Relaxed structures from a DFT study of gaseous WSCl3; name: trichlorosulfidotungsten

They can include metastable forms and fragments. An ion may have rearranged or come apart. Learned potentials proposed many of the starting structures.

The neutral form of WSCl3 (3 Cl, 1 S and 1 W atoms, doublet), relaxed in ωB97X-D3(BJ):
5
pbc="F F F"
W 0.097 0.069 -0.037
S -0.205 1.744 -1.24
Cl -1.228 0.261 1.772
Cl 2.214 -0.374 0.535
Cl -0.878 -1.7 -1.03

The cation of WSCl3 (3 Cl, 1 S and 1 W atoms, charge +1, singlet), relaxed in ωB97X-D3(BJ):
5
pbc="F F F"
W -0.007 0.003 0.017
S 0.774 -0.275 -1.86
Cl 0.426 -1.792 1.176
Cl 0.961 1.759 0.874
Cl -2.154 0.305 -0.207

The anion of WSCl3 (3 Cl, 1 S and 1 W atoms, charge -1, triplet), relaxed in ωB97X-D3(BJ):
5
pbc="F F F"
W -0.054 0.109 -0.077
S -0.226 1.915 -1.218
Cl -1.188 0.202 1.95
Cl 2.102 -0.436 0.63
Cl -0.633 -1.79 -1.285
